Relaxed structures from a DFT study of B on Ga's site next to a vacancy of N in GaN (P63mc)

They can include metastable forms and reference structures, such as a clean host or a free molecule. Learned potentials proposed many of the starting structures, and made any amorphous part.

A periodic cell (BGa77N77, charge +3), relaxed in HSE06:
155
Lattice="11.1469 -2.7582 5.178 -1.5924 -8.2745 10.356 6.3697 -5.5163 -10.356" pbc="T T T"
N 7.955 -6.424 -8.392
Ga 6.402 -7.373 -7.733
N 4.805 -4.583 -5.915
N 6.368 -7.362 -5.804
N 9.537 -7.361 -5.821
N 12.725 -7.373 -5.828
Ga 6.367 -9.2 -5.154
Ga 4.783 -6.419 -5.196
Ga 7.952 -6.429 -5.184
Ga 11.081 -6.433 -5.173
N 6.352 -9.215 -3.19
N 9.555 -9.192 -3.225
N 12.742 -9.197 -3.218
N 15.932 -9.196 -3.232
N 4.778 -6.428 -3.241
N 7.96 -6.442 -3.234
N 11.16 -6.441 -3.228
N 3.192 -3.667 -3.241
N 6.364 -3.681 -3.243
Ga 15.981 -7.326 -2.699
Ga 7.971 -10.106 -2.583
Ga 11.136 -10.117 -2.581
Ga 14.305 -10.122 -2.551
Ga 6.363 -7.358 -2.598
Ga 9.551 -7.355 -2.588
Ga 12.725 -7.379 -2.555
Ga 4.774 -4.595 -2.591
Ga 7.949 -4.605 -2.605
Ga 4.794 -10.166 -2.53
N 7.984 -10.098 -0.632
N 11.154 -10.109 -0.631
N 14.34 -10.12 -0.62
N 3.222 -7.433 -0.628
N 6.352 -7.383 -0.64
N 12.754 -7.361 -0.626
N 9.561 -7.347 -0.637
N 4.76 -4.595 -0.638
N 7.938 -4.616 -0.648
N 11.164 -4.603 -0.635
N 3.128 -1.783 -0.629
N 6.154 -12.679 -0.508
N 4.838 -10.399 -0.508
Ga 9.546 -3.737 -0.068
Ga 14.344 -11.96 0.022
Ga 7.982 -11.905 0.025
Ga 11.133 -11.941 0
Ga 3.236 -9.27 0.042
Ga 6.416 -9.196 0.022
Ga 9.575 -9.179 0.006
Ga 12.747 -9.202 0.015
Ga 7.955 -6.455 -0.006
Ga 4.774 -6.44 0.005
Ga 11.157 -6.443 0.003
Ga 14.353 -6.436 -0.019
Ga 3.177 -3.654 0.001
Ga 6.353 -3.684 -0.01
Ga 1.548 -0.843 0.037
B 5.22 -11.699 0.179
N 4.864 -11.903 1.651
N 1.602 -6.439 1.949
N 6.363 -3.68 1.949
N 9.547 -3.711 1.943
N 9.548 -14.706 1.953
N 11.154 -11.952 1.956
N 14.366 -11.985 1.995
N 7.982 -11.939 1.96
N 3.193 -9.201 1.969
N 6.389 -9.187 1.957
N 9.568 -9.188 1.958
N 12.759 -9.207 1.962
N 4.778 -6.436 1.955
N 7.963 -6.442 1.95
N 11.158 -6.436 1.957
N 3.179 -3.673 1.952
Ga 6.394 -12.861 2.558
Ga 9.565 -12.87 2.592
Ga 12.744 -12.858 2.571
Ga 4.798 -10.099 2.559
Ga 7.983 -10.1 2.605
Ga 11.157 -10.106 2.587
Ga 14.353 -10.126 2.593
Ga 6.367 -7.35 2.589
Ga 9.562 -7.354 2.587
Ga 12.76 -7.363 2.575
Ga 3.19 -7.348 2.598
Ga 1.597 -4.605 2.599
Ga 4.765 -4.6 2.587
Ga 7.937 -4.613 2.563
Ga 11.162 -4.607 2.572
Ga 6.343 -1.853 2.565
Ga 3.182 -1.841 2.584
N 6.365 -12.861 4.507
N 9.564 -12.873 4.548
N 12.759 -12.869 4.531
N 4.78 -10.128 4.507
N 11.158 -10.097 4.541
N 6.353 -7.366 4.541
N 12.768 -7.378 4.53
N 9.56 -7.345 4.547
N 4.775 -4.596 4.542
N 7.939 -4.602 4.526
N 11.16 -4.593 4.531
N 1.587 -10.107 4.556
N 7.971 -10.108 4.552
N 3.179 -7.355 4.55
N 1.584 -4.603 4.555
Ga 4.779 -11.952 5.167
Ga 7.957 -11.946 5.176
Ga 11.124 -11.902 5.181
Ga 3.192 -9.195 5.174
Ga 6.365 -9.208 5.177
Ga 9.559 -9.19 5.188
Ga 12.778 -9.223 5.177
Ga 7.933 -6.496 5.181
Ga 11.191 -6.497 5.178
Ga 1.591 -6.44 5.199
Ga 4.765 -6.436 5.184
Ga 3.176 -3.684 5.181
Ga 6.345 -3.693 5.2
Ga 12.396 -14.521 5.298
Ga 9.548 -4.08 5.299
N 12.748 -14.705 7.124
N 7.961 -11.958 7.137
N 11.157 -11.957 7.125
N 3.179 -9.191 7.125
N 6.365 -9.195 7.138
N 9.554 -9.195 7.145
N 4.767 -6.434 7.136
N 7.962 -6.427 7.127
N 11.152 -6.433 7.124
N 1.563 -6.438 7.166
Ga 9.562 -12.874 7.763
Ga 12.746 -12.837 7.804
Ga 1.588 -10.102 7.767
Ga 4.762 -10.119 7.752
Ga 7.957 -10.117 7.765
Ga 11.159 -10.111 7.761
Ga 3.174 -7.357 7.765
Ga -0.036 -7.316 7.825
Ga 6.36 -7.349 7.763
Ga 9.556 -7.349 7.762
N 4.742 -10.117 9.71
N 11.158 -10.118 9.714
N 3.152 -7.349 9.723
N 6.365 -7.338 9.723
N 9.556 -7.344 9.713
N 7.95 -10.119 9.766
Ga 6.313 -9.173 10.289
Ga 9.591 -9.175 10.289
Ga 11.147 -11.938 10.379
Ga 3.156 -9.186 10.355
N 6.339 -9.188 12.3
N 9.552 -9.197 12.282
N 11.135 -11.911 12.352
Ga 7.946 -10.125 12.445

A periodic cell (BGa77N77, charge +1), relaxed in HSE06:
155
Lattice="11.1469 -2.7582 5.178 -1.5924 -8.2745 10.356 6.3697 -5.5163 -10.356" pbc="T T T"
N 7.936 -6.376 -8.407
Ga 6.375 -7.349 -7.766
N 6.378 -7.356 -5.813
N 9.574 -7.345 -5.815
N 12.816 -7.339 -5.809
N 4.79 -4.59 -5.786
Ga 6.368 -9.199 -5.189
Ga 4.785 -6.438 -5.169
Ga 7.972 -6.44 -5.168
Ga 11.183 -6.433 -5.183
N 6.357 -9.206 -3.223
N 9.556 -9.194 -3.232
N 12.751 -9.188 -3.228
N 15.958 -9.134 -3.233
N 4.778 -6.439 -3.216
N 7.963 -6.446 -3.214
N 11.174 -6.44 -3.228
N 3.181 -3.671 -3.214
N 6.369 -3.676 -3.19
Ga 4.77 -10.145 -2.644
Ga 7.965 -10.111 -2.602
Ga 11.153 -10.108 -2.594
Ga 14.352 -10.085 -2.597
Ga 6.366 -7.367 -2.582
Ga 9.569 -7.356 -2.592
Ga 12.776 -7.354 -2.595
Ga 16.019 -7.304 -2.555
Ga 4.771 -4.598 -2.575
Ga 7.963 -4.606 -2.576
N 6.094 -12.715 -0.621
N 4.775 -10.431 -0.622
N 7.956 -10.114 -0.649
N 11.143 -10.111 -0.64
N 14.341 -10.108 -0.642
N 3.212 -7.431 -0.631
N 6.34 -7.426 -0.625
N 9.552 -7.36 -0.638
N 12.75 -7.354 -0.641
N 4.759 -4.6 -0.623
N 7.947 -4.619 -0.623
N 11.145 -4.599 -0.635
N 3.133 -1.784 -0.624
B 4.775 -11.955 -0.522
Ga 14.321 -11.95 -0.015
Ga 7.862 -11.927 -0.005
Ga 11.106 -11.949 -0.008
Ga 6.339 -9.288 -0.005
Ga 9.55 -9.197 -0.004
Ga 12.742 -9.196 -0.004
Ga 4.771 -6.453 0.004
Ga 7.944 -6.469 0.001
Ga 11.148 -6.442 -0.006
Ga 14.333 -6.433 0.011
Ga 3.166 -3.656 0.003
Ga 6.358 -3.68 0.003
Ga 9.545 -3.689 -0.008
Ga 1.524 -0.852 -0.002
N 7.89 -11.956 1.946
N 11.119 -11.956 1.946
N 3.223 -9.25 1.945
N 6.333 -9.247 1.947
N 9.542 -9.202 1.95
N 1.61 -6.452 1.947
N 11.146 -6.443 1.949
N 9.551 -14.706 1.959
N 14.329 -11.965 1.951
N 12.742 -9.204 1.953
N 4.776 -6.44 1.954
N 7.949 -6.449 1.957
N 3.177 -3.658 1.955
N 6.367 -3.676 1.957
N 9.553 -3.674 1.957
Ga 9.519 -12.869 2.583
Ga 12.721 -12.87 2.574
Ga 6.277 -12.82 2.624
Ga 4.778 -10.214 2.624
Ga 7.953 -10.118 2.591
Ga 11.141 -10.116 2.584
Ga 14.335 -10.126 2.59
Ga 3.201 -7.383 2.583
Ga 6.355 -7.377 2.585
Ga 9.551 -7.36 2.586
Ga 12.739 -7.363 2.589
Ga 1.598 -4.604 2.583
Ga 4.773 -4.593 2.586
Ga 7.959 -4.598 2.587
Ga 11.145 -4.606 2.579
Ga 3.172 -1.814 2.587
Ga 6.373 -1.838 2.59
N 9.553 -12.869 4.535
N 12.741 -12.874 4.526
N 1.595 -10.113 4.542
N 7.964 -10.113 4.541
N 11.153 -10.118 4.537
N 3.191 -7.361 4.538
N 9.56 -7.351 4.539
N 12.747 -7.373 4.543
N 6.383 -7.342 4.539
N 1.597 -4.598 4.54
N 4.795 -4.587 4.541
N 11.151 -4.6 4.531
N 8.014 -4.539 4.544
N 14.605 -15.475 4.555
N 6.362 -12.868 4.569
N 4.782 -10.119 4.569
Ga 12.836 -14.687 5.171
Ga 7.965 -11.952 5.184
Ga 11.149 -11.956 5.169
Ga 14.357 -12.048 5.171
Ga 4.781 -11.95 5.228
Ga 3.184 -9.193 5.187
Ga 6.379 -9.183 5.183
Ga 9.56 -9.192 5.172
Ga 12.76 -9.224 5.172
Ga 1.595 -6.439 5.164
Ga 4.782 -6.431 5.175
Ga 7.981 -6.406 5.169
Ga 11.156 -6.442 5.173
Ga 3.194 -3.673 5.17
Ga 6.392 -3.665 5.176
Ga 9.626 -3.612 5.171
N 12.813 -14.716 7.123
N 7.963 -11.96 7.135
N 11.16 -11.964 7.123
N 3.179 -9.191 7.139
N 6.368 -9.185 7.134
N 9.558 -9.194 7.127
N 1.577 -6.438 7.131
N 4.769 -6.433 7.132
N 7.968 -6.412 7.124
N 11.154 -6.428 7.126
Ga 11.156 -10.12 7.75
Ga -0.028 -7.341 7.713
Ga 9.556 -7.347 7.75
Ga 9.562 -12.875 7.765
Ga 12.75 -12.878 7.768
Ga 1.584 -10.104 7.775
Ga 4.775 -10.104 7.778
Ga 7.958 -10.116 7.756
Ga 3.173 -7.352 7.769
Ga 6.371 -7.341 7.762
N 4.756 -10.106 9.731
N 7.945 -10.123 9.708
N 11.152 -10.118 9.702
N 3.102 -7.341 9.727
N 6.344 -7.349 9.72
N 9.547 -7.349 9.702
Ga 11.145 -11.953 10.347
Ga 6.359 -9.193 10.347
Ga 9.548 -9.198 10.293
Ga 3.16 -9.182 10.362
N 9.549 -9.198 12.232
N 11.14 -11.942 12.312
N 6.376 -9.197 12.311
Ga 7.981 -10.104 12.891

A periodic cell (BGa77N77, charge +3), relaxed in DD-r2SCAN (18.4% exact exchange):
155
Lattice="11.0986 -2.7462 5.1569 -1.5855 -8.2385 10.3138 6.342 -5.4924 -10.3138" pbc="T T T"
N 7.92 -6.395 -8.359
Ga 6.373 -7.339 -7.702
N 4.784 -4.562 -5.89
N 6.339 -7.329 -5.781
N 9.496 -7.327 -5.798
N 12.67 -7.34 -5.805
Ga 4.761 -6.389 -5.175
Ga 7.917 -6.399 -5.163
Ga 11.034 -6.403 -5.152
Ga 6.338 -9.159 -5.133
N 6.323 -9.174 -3.178
N 9.513 -9.15 -3.213
N 12.686 -9.156 -3.206
N 15.863 -9.154 -3.219
N 4.757 -6.398 -3.229
N 7.925 -6.412 -3.222
N 11.111 -6.412 -3.215
N 6.336 -3.663 -3.23
N 3.178 -3.65 -3.228
Ga 15.911 -7.293 -2.687
Ga 7.936 -10.061 -2.573
Ga 11.087 -10.071 -2.571
Ga 6.335 -7.324 -2.588
Ga 9.509 -7.322 -2.578
Ga 4.752 -4.573 -2.581
Ga 7.914 -4.584 -2.594
Ga 4.773 -10.12 -2.52
Ga 14.243 -10.076 -2.542
Ga 12.67 -7.346 -2.545
N 7.948 -10.053 -0.63
N 11.105 -10.064 -0.63
N 14.277 -10.074 -0.618
N 3.207 -7.399 -0.627
N 6.324 -7.349 -0.639
N 9.518 -7.314 -0.635
N 12.698 -7.328 -0.625
N 4.739 -4.574 -0.636
N 7.904 -4.594 -0.645
N 11.115 -4.581 -0.633
N 3.115 -1.775 -0.628
N 6.129 -12.626 -0.509
N 4.815 -10.349 -0.509
Ga 9.504 -3.718 -0.067
Ga 7.947 -11.854 0.024
Ga 11.084 -11.888 0
Ga 14.281 -11.906 0.022
Ga 3.221 -9.227 0.04
Ga 6.387 -9.154 0.021
Ga 12.691 -9.161 0.014
Ga 9.533 -9.138 0.006
Ga 4.753 -6.411 0.004
Ga 7.92 -6.426 -0.006
Ga 11.108 -6.414 0.002
Ga 14.291 -6.407 -0.018
Ga 6.324 -3.667 -0.01
Ga 3.162 -3.636 0
Ga 1.541 -0.839 0.035
B 5.193 -11.648 0.177
N 4.84 -11.852 1.648
N 9.506 -14.641 1.945
N 11.105 -11.899 1.947
N 6.36 -9.147 1.948
N 9.525 -9.147 1.949
N 1.594 -6.41 1.94
N 4.756 -6.407 1.946
N 7.928 -6.413 1.942
N 11.109 -6.407 1.948
N 3.164 -3.656 1.944
N 6.335 -3.663 1.94
N 9.505 -3.694 1.935
N 7.946 -11.886 1.951
N 14.302 -11.931 1.986
N 3.178 -9.16 1.96
N 12.702 -9.166 1.953
Ga 6.365 -12.805 2.549
Ga 4.775 -10.054 2.55
Ga 9.522 -12.813 2.581
Ga 12.687 -12.8 2.561
Ga 7.947 -10.055 2.594
Ga 11.108 -10.061 2.576
Ga 14.29 -10.08 2.582
Ga 3.175 -7.315 2.587
Ga 6.338 -7.318 2.578
Ga 9.52 -7.321 2.576
Ga 12.703 -7.33 2.564
Ga 1.589 -4.584 2.588
Ga 4.744 -4.579 2.576
Ga 7.902 -4.592 2.552
Ga 11.113 -4.586 2.562
Ga 3.168 -1.832 2.573
Ga 6.315 -1.843 2.554
N 6.337 -12.804 4.488
N 9.522 -12.816 4.529
N 12.703 -12.812 4.512
N 1.58 -10.062 4.537
N 4.759 -10.083 4.488
N 7.936 -10.063 4.533
N 11.11 -10.052 4.522
N 3.165 -7.322 4.531
N 6.325 -7.332 4.522
N 9.518 -7.311 4.528
N 12.711 -7.344 4.511
N 1.577 -4.581 4.536
N 4.753 -4.575 4.522
N 7.905 -4.58 4.507
N 11.111 -4.571 4.512
Ga 4.758 -11.899 5.146
Ga 7.922 -11.893 5.155
Ga 11.076 -11.849 5.159
Ga 3.177 -9.153 5.153
Ga 6.337 -9.167 5.156
Ga 12.721 -9.182 5.155
Ga 9.517 -9.149 5.167
Ga 7.898 -6.466 5.16
Ga 11.141 -6.467 5.157
Ga 1.583 -6.41 5.177
Ga 4.743 -6.407 5.162
Ga 3.161 -3.666 5.16
Ga 6.317 -3.676 5.178
Ga 12.347 -14.46 5.275
Ga 9.506 -4.055 5.275
N 12.693 -14.64 7.094
N 7.926 -11.905 7.107
N 11.108 -11.903 7.095
N 3.165 -9.15 7.095
N 6.337 -9.154 7.108
N 9.512 -9.154 7.116
N 1.556 -6.409 7.136
N 4.746 -6.405 7.106
N 7.927 -6.397 7.097
N 11.103 -6.403 7.094
Ga 9.52 -12.817 7.731
Ga 1.58 -10.058 7.735
Ga 4.741 -10.073 7.721
Ga 7.922 -10.072 7.734
Ga 11.11 -10.066 7.73
Ga 3.16 -7.323 7.733
Ga 6.333 -7.316 7.731
Ga 9.514 -7.316 7.73
Ga 12.69 -12.781 7.772
Ga -0.035 -7.284 7.793
N 4.722 -10.072 9.671
N 7.915 -10.074 9.725
N 11.109 -10.073 9.674
N 3.138 -7.316 9.682
N 6.336 -7.305 9.683
N 9.514 -7.312 9.673
Ga 6.286 -9.132 10.248
Ga 9.548 -9.134 10.248
Ga 11.099 -11.886 10.337
Ga 3.142 -9.145 10.313
N 9.51 -9.156 12.232
N 6.311 -9.147 12.25
N 11.086 -11.858 12.301
Ga 7.912 -10.079 12.401

A periodic cell (BGa77N77, charge +1), relaxed in DD-r2SCAN (18.4% exact exchange):
155
Lattice="11.0986 -2.7462 5.1569 -1.5855 -8.2385 10.3138 6.342 -5.4924 -10.3138" pbc="T T T"
N 7.902 -6.346 -8.371
Ga 6.348 -7.317 -7.732
N 6.351 -7.323 -5.788
N 9.532 -7.312 -5.79
N 12.76 -7.306 -5.784
N 4.771 -4.569 -5.762
Ga 6.341 -9.158 -5.166
Ga 11.135 -6.404 -5.16
Ga 4.765 -6.408 -5.146
Ga 7.938 -6.41 -5.145
N 6.33 -9.165 -3.209
N 9.516 -9.153 -3.217
N 12.696 -9.147 -3.213
N 15.89 -9.093 -3.217
N 4.758 -6.41 -3.201
N 7.929 -6.417 -3.2
N 11.127 -6.411 -3.214
N 3.168 -3.654 -3.199
N 6.342 -3.659 -3.174
Ga 4.749 -10.098 -2.632
Ga 7.931 -10.065 -2.589
Ga 11.106 -10.063 -2.582
Ga 14.291 -10.039 -2.584
Ga 6.339 -7.334 -2.57
Ga 9.528 -7.323 -2.58
Ga 12.722 -7.321 -2.583
Ga 4.75 -4.577 -2.562
Ga 7.929 -4.585 -2.563
Ga 15.954 -7.269 -2.544
N 6.073 -12.661 -0.618
N 4.755 -10.38 -0.619
N 7.921 -10.069 -0.645
N 11.095 -10.066 -0.636
N 14.28 -10.063 -0.637
N 3.198 -7.397 -0.627
N 6.313 -7.392 -0.621
N 9.511 -7.327 -0.634
N 12.695 -7.321 -0.636
N 4.739 -4.579 -0.618
N 7.913 -4.598 -0.619
N 11.097 -4.579 -0.631
N 3.12 -1.776 -0.62
B 4.755 -11.902 -0.517
Ga 7.829 -11.875 -0.003
Ga 11.058 -11.896 -0.006
Ga 14.259 -11.897 -0.013
Ga 6.312 -9.245 -0.002
Ga 9.509 -9.156 -0.002
Ga 12.687 -9.155 -0.002
Ga 4.751 -6.423 0.006
Ga 7.91 -6.44 0.003
Ga 11.1 -6.414 -0.004
Ga 14.272 -6.404 0.012
Ga 6.331 -3.663 0.006
Ga 9.504 -3.672 -0.005
Ga 3.153 -3.639 0.005
Ga 1.519 -0.847 0
N 7.855 -11.904 1.94
N 11.07 -11.903 1.94
N 14.267 -11.911 1.945
N 3.21 -9.21 1.939
N 6.305 -9.207 1.941
N 9.501 -9.161 1.943
N 12.687 -9.163 1.947
N 1.604 -6.424 1.94
N 4.755 -6.411 1.948
N 11.098 -6.414 1.943
N 3.164 -3.641 1.949
N 9.51 -14.642 1.952
N 7.915 -6.421 1.95
N 6.34 -3.659 1.951
N 9.512 -3.658 1.951
Ga 6.246 -12.761 2.614
Ga 9.477 -12.813 2.574
Ga 12.665 -12.813 2.566
Ga 4.758 -10.174 2.614
Ga 7.919 -10.073 2.583
Ga 11.093 -10.071 2.576
Ga 14.274 -10.081 2.582
Ga 3.188 -7.351 2.574
Ga 6.327 -7.345 2.577
Ga 9.51 -7.327 2.578
Ga 12.684 -7.33 2.581
Ga 1.591 -4.584 2.574
Ga 4.752 -4.572 2.577
Ga 7.924 -4.578 2.578
Ga 11.097 -4.585 2.571
Ga 3.158 -1.804 2.579
Ga 6.345 -1.829 2.582
N 14.537 -15.41 4.537
N 9.512 -12.812 4.518
N 12.686 -12.817 4.509
N 1.588 -10.068 4.525
N 7.93 -10.068 4.524
N 11.105 -10.073 4.52
N 3.178 -7.328 4.521
N 6.356 -7.31 4.522
N 9.518 -7.318 4.522
N 12.693 -7.341 4.526
N 1.591 -4.577 4.523
N 4.774 -4.566 4.524
N 11.103 -4.579 4.514
N 7.979 -4.518 4.528
N 6.334 -12.81 4.551
N 4.762 -10.075 4.551
Ga 1.588 -6.411 5.145
Ga 12.779 -14.623 5.152
Ga 14.295 -11.994 5.152
Ga 4.761 -11.897 5.21
Ga 7.93 -11.899 5.165
Ga 11.101 -11.903 5.15
Ga 3.171 -9.153 5.168
Ga 9.519 -9.151 5.153
Ga 12.705 -9.183 5.153
Ga 6.351 -9.142 5.164
Ga 4.762 -6.402 5.156
Ga 7.946 -6.377 5.15
Ga 11.108 -6.413 5.154
Ga 3.181 -3.656 5.151
Ga 6.365 -3.648 5.157
Ga 9.583 -3.596 5.152
N 12.759 -14.651 7.096
N 7.929 -11.907 7.107
N 11.111 -11.91 7.096
N 3.166 -9.15 7.112
N 9.517 -9.154 7.1
N 6.341 -9.144 7.106
N 1.571 -6.409 7.103
N 4.749 -6.404 7.105
N 7.934 -6.382 7.097
N 11.106 -6.399 7.099
Ga 9.52 -12.818 7.735
Ga 12.694 -12.821 7.738
Ga 1.578 -10.059 7.745
Ga 4.755 -10.059 7.748
Ga 7.924 -10.071 7.726
Ga 11.108 -10.075 7.72
Ga -0.026 -7.309 7.684
Ga 3.16 -7.319 7.739
Ga 6.344 -7.308 7.732
Ga 9.514 -7.314 7.72
N 4.736 -10.061 9.693
N 7.911 -10.078 9.67
N 11.104 -10.073 9.664
N 3.09 -7.308 9.689
N 6.317 -7.316 9.682
N 9.506 -7.316 9.665
Ga 11.097 -11.9 10.307
Ga 6.331 -9.152 10.308
Ga 9.507 -9.157 10.253
Ga 3.148 -9.141 10.323
N 9.508 -9.157 12.185
N 11.092 -11.889 12.264
N 6.348 -9.156 12.263
Ga 7.946 -10.06 12.84

A periodic cell (BGa77N77, charge +3), relaxed in r2SCAN:
155
Lattice="11.1433 -2.7573 5.1844 -1.5919 -8.2718 10.3687 6.3676 -5.5145 -10.3687" pbc="T T T"
N 7.953 -6.422 -8.404
Ga 6.399 -7.369 -7.744
N 4.803 -4.58 -5.924
N 6.365 -7.359 -5.813
N 9.536 -7.357 -5.829
N 12.721 -7.371 -5.837
Ga 6.364 -9.196 -5.16
Ga 4.781 -6.415 -5.203
Ga 7.95 -6.425 -5.19
Ga 11.08 -6.428 -5.177
N 6.349 -9.211 -3.196
N 9.551 -9.187 -3.23
N 12.736 -9.193 -3.224
N 15.927 -9.191 -3.236
N 4.776 -6.424 -3.248
N 7.957 -6.438 -3.24
N 11.155 -6.437 -3.232
N 3.191 -3.665 -3.247
N 6.361 -3.678 -3.248
Ga 15.976 -7.322 -2.703
Ga 7.968 -10.102 -2.585
Ga 11.132 -10.112 -2.583
Ga 14.3 -10.117 -2.555
Ga 6.36 -7.353 -2.602
Ga 9.547 -7.352 -2.591
Ga 12.721 -7.376 -2.559
Ga 4.772 -4.591 -2.594
Ga 7.946 -4.602 -2.608
Ga 4.792 -10.16 -2.531
N 7.98 -10.094 -0.634
N 11.149 -10.105 -0.634
N 14.335 -10.115 -0.623
N 3.22 -7.428 -0.631
N 6.349 -7.378 -0.644
N 12.749 -7.357 -0.629
N 9.557 -7.344 -0.639
N 4.757 -4.592 -0.641
N 7.936 -4.612 -0.65
N 11.159 -4.599 -0.637
N 3.127 -1.782 -0.632
N 6.15 -12.676 -0.512
N 4.833 -10.393 -0.512
Ga 9.542 -3.73 -0.066
Ga 14.338 -11.955 0.023
Ga 7.979 -11.902 0.025
Ga 11.129 -11.937 0.001
Ga 3.235 -9.265 0.041
Ga 6.412 -9.19 0.022
Ga 9.571 -9.175 0.007
Ga 12.742 -9.198 0.015
Ga 7.952 -6.452 -0.006
Ga 4.771 -6.436 0.005
Ga 11.152 -6.439 0.003
Ga 14.348 -6.433 -0.019
Ga 3.175 -3.651 0.002
Ga 6.35 -3.682 -0.01
Ga 1.548 -0.841 0.037
B 5.211 -11.696 0.176
N 4.861 -11.899 1.653
N 1.6 -6.435 1.95
N 6.36 -3.678 1.949
N 9.543 -3.709 1.945
N 9.544 -14.701 1.954
N 14.36 -11.978 1.996
N 7.978 -11.935 1.961
N 11.15 -11.947 1.957
N 3.191 -9.196 1.97
N 6.386 -9.183 1.958
N 9.564 -9.184 1.958
N 12.753 -9.202 1.962
N 4.775 -6.432 1.955
N 7.96 -6.439 1.951
N 11.154 -6.433 1.957
N 3.177 -3.671 1.953
Ga 6.391 -12.857 2.563
Ga 9.561 -12.865 2.596
Ga 12.739 -12.851 2.576
Ga 4.794 -10.094 2.564
Ga 7.979 -10.096 2.608
Ga 11.153 -10.102 2.591
Ga 14.348 -10.12 2.597
Ga 9.558 -7.35 2.591
Ga 12.754 -7.359 2.579
Ga 3.188 -7.344 2.603
Ga 6.364 -7.346 2.593
Ga 1.596 -4.602 2.603
Ga 4.763 -4.597 2.591
Ga 7.933 -4.611 2.567
Ga 11.158 -4.604 2.576
Ga 6.34 -1.851 2.569
Ga 3.182 -1.84 2.589
N 6.363 -12.856 4.511
N 12.756 -12.864 4.535
N 4.778 -10.122 4.511
N 11.155 -10.095 4.545
N 6.351 -7.36 4.545
N 12.762 -7.374 4.535
N 4.772 -4.593 4.546
N 7.936 -4.598 4.53
N 11.157 -4.589 4.535
N 9.56 -12.867 4.551
N 1.586 -10.102 4.559
N 7.968 -10.103 4.555
N 3.178 -7.351 4.554
N 9.557 -7.342 4.55
N 1.584 -4.6 4.559
Ga 4.777 -11.947 5.173
Ga 7.954 -11.941 5.183
Ga 11.12 -11.9 5.189
Ga 3.19 -9.19 5.181
Ga 6.363 -9.203 5.183
Ga 9.556 -9.187 5.195
Ga 12.772 -9.219 5.185
Ga 7.933 -6.491 5.19
Ga 11.184 -6.492 5.186
Ga 1.589 -6.436 5.206
Ga 4.763 -6.433 5.191
Ga 3.174 -3.681 5.189
Ga 6.342 -3.691 5.207
Ga 12.405 -14.524 5.3
Ga 9.544 -4.061 5.3
N 12.743 -14.699 7.132
N 7.958 -11.954 7.142
N 11.152 -11.951 7.133
N 3.178 -9.188 7.132
N 6.362 -9.191 7.143
N 4.765 -6.431 7.144
N 7.959 -6.424 7.135
N 11.148 -6.43 7.133
N 9.551 -9.191 7.151
N 1.562 -6.435 7.173
Ga 9.558 -12.868 7.774
Ga 12.741 -12.832 7.813
Ga 1.587 -10.099 7.777
Ga 4.761 -10.114 7.762
Ga 7.954 -10.112 7.773
Ga 11.154 -10.105 7.772
Ga 3.172 -7.353 7.775
Ga -0.035 -7.314 7.836
Ga 6.358 -7.346 7.773
Ga 9.552 -7.346 7.773
N 4.742 -10.112 9.721
N 11.153 -10.113 9.725
N 3.151 -7.346 9.732
N 6.362 -7.336 9.734
N 9.552 -7.342 9.725
N 7.947 -10.115 9.768
Ga 6.315 -9.172 10.304
Ga 9.582 -9.173 10.304
Ga 11.143 -11.933 10.393
Ga 3.156 -9.182 10.368
N 6.336 -9.183 12.315
N 9.548 -9.193 12.298
N 11.132 -11.906 12.365
Ga 7.943 -10.121 12.489
